Relaxed structures: Im-3m Na(100) on Pm-3m ThTe(110)

6 cells of Na(100) on 5 of ThTe(110), with [02-1] along [1-1-2]; the film is strained by +2.9% and −2.9% in the plane and +0.3% along its normal. The learned potential PET-MAD placed the film on the substrate, for up to three pairs of terminations. DFT then relaxed up to 6 Å on each side of the interface, with the rest of the substrate held and the rest of the film rigid, and the same atoms of each slab alone.

The interface (Na36Te25Th25), relaxed in r2SCAN+rVV10:
86
Lattice="-7.704 5.4475 0 -3.852 -10.895 0 0 0 38.4" pbc="T T F"
Te -5.788 -8.165 7.208
Te -9.64 -2.717 7.208
Te -5.788 -2.717 7.208
Te -1.936 -2.717 7.208
Te -5.788 2.73 7.208
Th -7.718 -5.439 7.547
Th -3.866 -5.439 7.547
Th -7.718 0.008 7.547
Th -3.866 0.008 7.547
Th -0.014 0.008 7.547
Th -3.857 -8.168 10.025
Th -7.709 -2.72 10.025
Th -3.857 -2.72 10.025
Th -7.709 2.727 10.025
Th -3.857 2.727 10.025
Te -9.636 -5.446 10.082
Te -5.784 -5.446 10.082
Te -1.932 -5.446 10.082
Te -5.784 0.001 10.082
Te -1.932 0.001 10.082
Te -5.778 -8.171 12.761
Th -7.704 -5.447 12.761
Th -3.852 -5.447 12.761
Te -9.63 -2.724 12.761
Te -5.778 -2.724 12.761
Te -1.926 -2.724 12.761
Th -7.704 0 12.761
Th -3.852 0 12.761
Th 0 0 12.761
Te -5.778 2.724 12.761
Th -7.704 -8.169 15.506
Th -3.85 -8.171 15.492
Te -9.621 -5.452 15.458
Te -5.784 -5.443 15.458
Te -1.929 -5.442 15.455
Th -7.701 -2.725 15.507
Th -3.848 -2.721 15.518
Te -5.777 0 15.452
Te -1.921 -0.006 15.455
Th -7.706 2.722 15.517
Th -3.877 -5.455 18.09
Th -11.527 -5.439 18.091
Th -7.702 -5.446 18.136
Th -7.712 -0.017 18.085
Th -3.84 0.019 18.086
Te -5.76 -8.171 18.159
Te -9.643 -2.722 18.16
Te -5.786 -2.724 18.2
Te -1.924 -2.722 18.237
Te -5.765 2.726 18.196
Na -7.207 -8.357 20.936
Na -8.19 -2.515 20.938
Na -3.844 -8.156 21.038
Na -4.942 -1.71 21.113
Na -6.614 1.741 21.108
Na -2.269 -4.591 21.175
Na -1.577 -0.818 21.192
Na -9.566 -5.764 21.735
Na -5.832 -5.105 21.729
Na -7.632 -0.395 23.557
Na -3.979 0.438 23.563
Na -1.979 -2.705 23.881
Na -4.422 -10.238 24.421
Na -3.322 -6.074 24.421
Na -5.233 -2.668 24.582
Na -6.407 2.705 24.583
Na -6.791 -7.114 24.658
Na -8.662 -3.749 24.663
Na -3.854 -8.163 27.183
Na -9.632 -6.347 27.183
Na -5.78 -4.531 27.183
Na -1.928 -2.715 27.183
Na -7.706 -0.899 27.183
Na -3.854 0.916 27.183
Na -6.742 -7.252 29.25
Na -2.89 -5.436 29.25
Na -8.668 -3.62 29.25
Na -4.816 -1.804 29.25
Na -0.964 0.011 29.25
Na -6.742 1.827 29.25
Na -3.85 -8.162 31.41
Na -9.628 -6.346 31.41
Na -5.776 -4.53 31.41
Na -1.924 -2.714 31.41
Na -7.702 -0.899 31.41
Na -3.85 0.917 31.41

The strained slab of Im-3m Na(100) alone (Na36), relaxed in r2SCAN+rVV10:
36
Lattice="-7.704 5.4475 0 -3.852 -10.895 0 0 0 24" pbc="T T F"
Na -6.732 -7.254 6.737
Na -2.884 -5.437 6.74
Na -8.666 -3.641 6.729
Na -0.966 0.001 6.745
Na -6.739 1.827 6.748
Na -4.817 -1.819 6.75
Na -3.843 -8.165 8.889
Na -9.636 -6.344 8.907
Na -5.782 -4.535 8.895
Na -1.927 -2.72 8.909
Na -7.715 -0.907 8.89
Na -3.861 0.917 8.895
Na -6.734 -7.263 10.964
Na -2.891 -5.448 10.965
Na -8.662 -3.625 10.971
Na -4.816 -1.812 10.962
Na -0.967 0.015 10.965
Na -6.742 1.808 10.962
Na -3.848 -8.17 13.044
Na -9.626 -6.354 13.044
Na -5.774 -4.538 13.044
Na -1.922 -2.722 13.044
Na -7.7 -0.907 13.044
Na -3.848 0.909 13.044
Na -6.736 -7.259 15.111
Na -2.884 -5.443 15.111
Na -8.662 -3.628 15.111
Na -4.81 -1.812 15.111
Na -0.958 0.004 15.111
Na -6.736 1.82 15.111
Na -3.843 -8.169 17.271
Na -9.621 -6.353 17.271
Na -5.769 -4.537 17.271
Na -1.917 -2.722 17.271
Na -7.695 -0.906 17.271
Na -3.843 0.91 17.271
